Relaxed surfaces of ErVO3 (Pnma)

Miller indices refer to the conventional cell with roughly a = 5.6 Å, b = 7.5 Å, c = 5.2 Å. A slab's termination, or an adsorbate's site, needn't be the most stable one. Unless it was free, the lattice is the bulk crystal's, which may come from another functional.

A (121) slab with H added as an adsorbate (12 Er, 1 H, 36 O and 12 V atoms, net moment 25 μB), relaxed in r2SCAN with the first 20 atoms held:
61
Lattice="7.679 0 0 -0.6296 10.7009 0 0 0 22.9152" pbc="T T F"
O 6.825 8.995 6.483
O 3.757 1.642 6.621
O -0.151 3.345 6.685
O 3.971 6.967 6.681
O 1.969 5.039 6.961
Er 1.946 2.729 7.377
V 4.097 0.039 7.525
Er 5.624 2.68 7.472
V 0.132 5.047 7.5
V 3.769 5.341 7.522
V -0.353 10.351 7.466
O 1.663 9.965 7.595
O 6.085 0.505 7.657
Er 5.78 7.654 7.778
Er 2.158 7.826 7.775
O 5.794 5.176 7.955
O 0.217 6.917 8.303
O 3.593 3.576 8.569
O 4.123 8.953 8.565
O 0.921 1.347 8.689
O 3.174 6.352 9.115
O 0.619 4.154 9.192
O 3.907 0.73 9.344
O -0.56 9.518 9.291
O 6.034 2.532 9.594
Er 6.003 0.088 9.928
Er 1.359 10.682 10.126
V 0.309 2.49 10.209
V 4.145 2.494 10.182
O 5.791 7.184 10.206
V -0.008 7.841 10.219
V 3.832 7.851 10.21
O 1.868 8.493 10.24
Er 6.321 4.999 10.293
Er 2.287 4.903 10.487
O 2.265 2.452 10.802
O 4.395 4.241 11.073
O 0.544 6.174 11.149
O -0.016 0.896 11.283
O 4.495 9.338 11.319
O 7.391 3.644 11.736
O 4.672 1.41 11.821
O 3.535 6.708 11.856
O -0.256 8.715 12.139
O 1.878 10.524 12.484
Er 5.489 7.805 12.627
Er 1.896 8.033 12.641
O 2.204 4.454 12.75
Er 2.737 2.29 12.892
V 4.168 4.963 12.877
O 6.002 5.683 12.874
V 3.913 10.339 12.929
V -0.183 10.576 12.909
Er 6.261 2.282 12.989
V 0.345 5.328 12.951
O 6.254 0.082 13.569
O 3.721 8.684 13.742
O 4.494 3.301 13.789
O 0.879 6.667 13.94
O 0.765 1.779 13.953
H 0.723 1.63 14.902

A (121) slab with H added as an adsorbate (12 Er, 1 H, 36 O and 12 V atoms, net moment 25 μB), relaxed in r2SCAN with the first 20 atoms held:
61
Lattice="7.679 0 0 -0.6296 10.7009 0 0 0 22.9152" pbc="T T F"
O 6.825 8.995 6.483
O 3.757 1.642 6.621
O -0.151 3.345 6.685
O 3.971 6.967 6.681
O 1.969 5.039 6.961
Er 1.946 2.729 7.377
V 4.097 0.039 7.525
Er 5.624 2.68 7.472
V 0.132 5.047 7.5
V 3.769 5.341 7.522
V -0.353 10.351 7.466
O 1.663 9.965 7.595
O 6.085 0.505 7.657
Er 5.78 7.654 7.778
Er 2.158 7.826 7.775
O 5.794 5.176 7.955
O 0.217 6.917 8.303
O 3.593 3.576 8.569
O 4.123 8.953 8.565
O 0.921 1.347 8.689
O 3.167 6.341 9.116
O 0.623 4.146 9.191
O 7.118 9.508 9.269
O 3.916 0.73 9.358
O 6.035 2.526 9.597
Er 6.008 0.077 9.896
Er 1.369 10.679 10.1
V 0.308 2.496 10.192
V 4.157 2.5 10.23
O 5.79 7.197 10.198
V 0.002 7.832 10.207
V 3.832 7.84 10.199
O 1.875 8.493 10.197
Er 6.304 5.011 10.331
Er 2.292 4.882 10.507
O 2.253 2.425 10.82
O 4.392 4.219 11.116
O 0.561 6.18 11.146
O -0.041 0.859 11.252
O 4.482 9.353 11.293
O 7.39 3.64 11.72
O 3.528 6.738 11.828
O 4.653 1.471 11.961
O -0.217 8.758 12.103
O 1.872 10.486 12.453
Er 5.514 7.873 12.624
Er 1.908 8.044 12.62
O 2.173 4.436 12.797
O 6.073 5.767 12.833
Er 2.635 2.307 12.934
V 4.15 5.071 12.866
V 3.907 10.351 12.893
V -0.128 10.585 12.898
Er 6.456 2.203 12.996
V 0.348 5.365 12.962
O 5.714 10.61 13.448
O 3.704 8.704 13.732
O 0.784 1.606 13.75
O 0.916 6.7 13.944
O 4.597 3.239 14.032
H 4.599 3.49 14.959

A (121) slab with H added as an adsorbate (12 Er, 1 H, 36 O and 12 V atoms, net moment 23 μB), relaxed in r2SCAN with the first 20 atoms held:
61
Lattice="7.679 0 0 -0.6296 10.7009 0 0 0 22.9152" pbc="T T F"
O 6.825 8.995 6.483
O 3.757 1.642 6.621
O -0.151 3.345 6.685
O 3.971 6.967 6.681
O 1.969 5.039 6.961
Er 1.946 2.729 7.377
V 4.097 0.039 7.525
Er 5.624 2.68 7.472
V 0.132 5.047 7.5
V 3.769 5.341 7.522
V -0.353 10.351 7.466
O 1.663 9.965 7.595
O 6.085 0.505 7.657
Er 5.78 7.654 7.778
Er 2.158 7.826 7.775
O 5.794 5.176 7.955
O 0.217 6.917 8.303
O 3.593 3.576 8.569
O 4.123 8.953 8.565
O 0.921 1.347 8.689
O 3.176 6.356 9.114
O 0.615 4.149 9.192
O -0.556 9.502 9.271
O 3.916 0.737 9.358
O 6.03 2.532 9.595
Er 6.017 0.094 9.916
Er 1.361 10.678 10.111
V 0.307 2.489 10.202
V 4.15 2.499 10.222
O 5.792 7.206 10.171
V -0.017 7.834 10.213
V 3.835 7.847 10.199
O 1.867 8.478 10.234
Er 6.297 5.012 10.306
Er 2.278 4.907 10.5
O 2.262 2.457 10.822
O 4.376 4.262 11.068
O 0.012 0.832 11.215
O 0.542 6.178 11.18
O 4.486 9.345 11.293
O 7.384 3.643 11.711
O 3.538 6.745 11.838
O 4.698 1.47 11.909
O -0.24 8.74 12.136
O 1.874 10.477 12.417
Er 5.471 7.875 12.646
Er 1.891 8.046 12.601
O 2.196 4.496 12.744
O 5.996 5.738 12.744
Er 2.67 2.333 12.945
V 4.191 4.953 12.891
V 3.91 10.384 12.877
V -0.148 10.627 12.906
V 0.274 5.28 13.007
Er 6.419 2.34 13.143
O 5.703 10.66 13.46
O 0.808 1.579 13.733
O 3.672 8.729 13.717
O 4.505 3.399 13.817
O 0.802 6.595 13.897
H -0.237 4.089 14.156

A (121) slab with H added as an adsorbate (12 Er, 1 H, 36 O and 12 V atoms, net moment 25 μB), relaxed in r2SCAN with the first 20 atoms held:
61
Lattice="7.679 0 0 -0.6296 10.7009 0 0 0 22.9152" pbc="T T F"
O 6.825 8.995 6.483
O 3.757 1.642 6.621
O -0.151 3.345 6.685
O 3.971 6.967 6.681
O 1.969 5.039 6.961
Er 1.946 2.729 7.377
V 4.097 0.039 7.525
Er 5.624 2.68 7.472
V 0.132 5.047 7.5
V 3.769 5.341 7.522
V -0.353 10.351 7.466
O 1.663 9.965 7.595
O 6.085 0.505 7.657
Er 5.78 7.654 7.778
Er 2.158 7.826 7.775
O 5.794 5.176 7.955
O 0.217 6.917 8.303
O 3.593 3.576 8.569
O 4.123 8.953 8.565
O 0.921 1.347 8.689
O 3.176 6.344 9.114
O 0.632 4.143 9.19
O 3.908 0.74 9.348
O 7.1 9.503 9.262
O 6.044 2.543 9.586
Er 5.978 0.072 9.948
Er 1.352 10.687 10.119
V 0.316 2.485 10.212
V 4.16 2.5 10.206
O 5.798 7.202 10.218
V 0.001 7.848 10.173
V 3.827 7.835 10.202
O 1.873 8.489 10.176
Er 6.329 4.999 10.299
Er 2.3 4.886 10.498
O 2.279 2.445 10.84
O 4.403 4.265 11.06
O 0.579 6.202 11.134
O -0.002 0.831 11.226
O 4.373 9.311 11.347
O 7.403 3.657 11.725
O 4.797 1.443 11.816
O 3.55 6.749 11.862
O -0.21 8.777 12.046
O 1.881 10.498 12.438
Er 1.886 8.095 12.548
Er 5.587 7.859 12.554
O 2.233 4.49 12.77
O 6.038 5.744 12.809
V 4.217 4.967 12.881
V 0.389 5.365 12.941
V 3.956 10.483 12.935
V -0.104 10.674 12.945
Er 2.722 2.3 12.968
Er 6.401 2.287 13.061
O 5.739 10.65 13.504
O 0.806 1.687 13.748
O 4.586 3.383 13.791
O 0.888 6.762 13.893
O 3.771 8.606 13.895
H 3.739 8.653 14.853

A (121) slab with H added as an adsorbate (12 Er, 1 H, 36 O and 12 V atoms, net moment 25 μB), relaxed in r2SCAN with the first 20 atoms held:
61
Lattice="7.679 0 0 -0.6296 10.7009 0 0 0 22.9152" pbc="T T F"
O 6.825 8.995 6.483
O 3.757 1.642 6.621
O -0.151 3.345 6.685
O 3.971 6.967 6.681
O 1.969 5.039 6.961
Er 1.946 2.729 7.377
V 4.097 0.039 7.525
Er 5.624 2.68 7.472
V 0.132 5.047 7.5
V 3.769 5.341 7.522
V -0.353 10.351 7.466
O 1.663 9.965 7.595
O 6.085 0.505 7.657
Er 5.78 7.654 7.778
Er 2.158 7.826 7.775
O 5.794 5.176 7.955
O 0.217 6.917 8.303
O 3.593 3.576 8.569
O 4.123 8.953 8.565
O 0.921 1.347 8.689
O 3.176 6.346 9.116
O 0.625 4.161 9.207
O 3.903 0.74 9.34
O 7.105 9.5 9.265
O 6.036 2.531 9.59
Er 5.998 0.078 9.915
Er 1.353 10.675 10.094
V 0.312 2.494 10.208
V 4.15 2.495 10.205
O 5.784 7.177 10.219
V -0.003 7.827 10.215
V 3.838 7.835 10.197
O 1.881 8.497 10.2
Er 6.314 5.004 10.279
Er 2.31 4.908 10.537
O 2.264 2.463 10.829
O 4.408 4.243 11.076
O -0.009 0.832 11.228
O 0.557 6.198 11.185
O 4.472 9.327 11.298
O 7.347 3.634 11.729
O 4.696 1.381 11.832
O 3.542 6.725 11.84
O -0.226 8.738 12.144
O 1.871 10.481 12.445
Er 5.496 7.847 12.645
Er 1.908 8.059 12.572
O 2.266 4.47 12.813
Er 2.689 2.295 12.945
V 4.243 4.915 12.92
V 0.328 5.235 12.911
V 3.9 10.335 12.894
V -0.136 10.616 12.914
Er 6.345 2.207 13.012
O 5.978 5.756 12.984
O 5.7 10.613 13.453
O 0.775 1.631 13.731
O 3.673 8.711 13.742
O 4.576 3.281 13.809
O 0.925 6.824 14.099
H 1.415 6.597 14.894

A (121) slab (12 Er, 36 O and 12 V atoms, net moment 24 μB), relaxed in r2SCAN with the first 20 atoms held:
60
Lattice="7.679 0 0 -0.6296 10.7009 0 0 0 22.9152" pbc="T T F"
O 6.825 8.995 6.483
O 3.757 1.642 6.621
O -0.151 3.345 6.685
O 3.971 6.967 6.681
O 1.969 5.039 6.961
Er 1.946 2.729 7.377
V 4.097 0.039 7.525
Er 5.624 2.68 7.472
V 0.132 5.047 7.5
V 3.769 5.341 7.522
V -0.353 10.351 7.466
O 1.663 9.965 7.595
O 6.085 0.505 7.657
Er 5.78 7.654 7.778
Er 2.158 7.826 7.775
O 5.794 5.176 7.955
O 0.217 6.917 8.303
O 3.593 3.576 8.569
O 4.123 8.953 8.565
O 0.921 1.347 8.689
O 3.18 6.354 9.115
O 0.623 4.147 9.191
O 3.907 0.736 9.346
O 7.116 9.503 9.269
O 6.034 2.534 9.592
Er 6.004 0.087 9.918
Er 1.357 10.679 10.111
V 0.31 2.493 10.207
V 4.149 2.493 10.207
O 5.796 7.197 10.198
V -0.005 7.843 10.206
V 3.834 7.843 10.207
O 1.873 8.489 10.215
Er 6.312 5.007 10.302
Er 2.294 4.9 10.496
O 2.265 2.452 10.822
O 4.391 4.25 11.068
O 0.553 6.183 11.145
O -0.003 0.839 11.222
O 4.488 9.333 11.299
O 7.377 3.639 11.726
O 4.707 1.409 11.843
O 3.546 6.735 11.849
O -0.226 8.771 12.11
O 1.876 10.511 12.457
Er 5.512 7.861 12.639
Er 1.888 8.033 12.636
O 2.214 4.481 12.756
O 6.005 5.723 12.82
Er 2.676 2.306 12.942
V 4.202 4.947 12.888
V 0.342 5.336 12.948
V 3.9 10.346 12.892
V -0.142 10.641 12.915
Er 6.352 2.257 13.036
O 5.7 10.647 13.453
O 0.771 1.642 13.729
O 3.699 8.72 13.733
O 4.543 3.344 13.792
O 0.845 6.692 13.93
